Relaxed structures from a DFT study of Ruddlesden-Popper Sr5Ti4O13; (001) film at -2% biaxial strain

They can include metastable forms, forms that only their symmetry keeps from distorting, and reference structures, such as a clean host or a free molecule. Many lattices were held, and may come from another functional. Learned potentials proposed many of the starting structures, and made any amorphous part.

A crystal, started in the Ruddlesden–Popper n = 4 structure (Sr5Ti4O13), relaxed in LDA while clamped as a (001) film:
{"group": "Ccce", "origin": 2, "cell": {"a": 5.333, "b": 36.113, "c": 5.333}, "sites": [["O", "4b", 0, 0.25, 0.75], ["O", "8f", 0, 0.0319, 0.75], ["O", "8f", 0, 0.1413, 0.75], ["O", "16i", 0.2116, 0.1956, 0.0384], ["O", "16i", 0.2253, 0.087, 0.4753], ["Sr", "4a", 0, 0.25, 0.25], ["Sr", "8f", 0, 0.0362, 0.25], ["Sr", "8f", 0, 0.1415, 0.25], ["Ti", "8f", 0, 0.0862, 0.75], ["Ti", "8f", 0, 0.1955, 0.75]]}
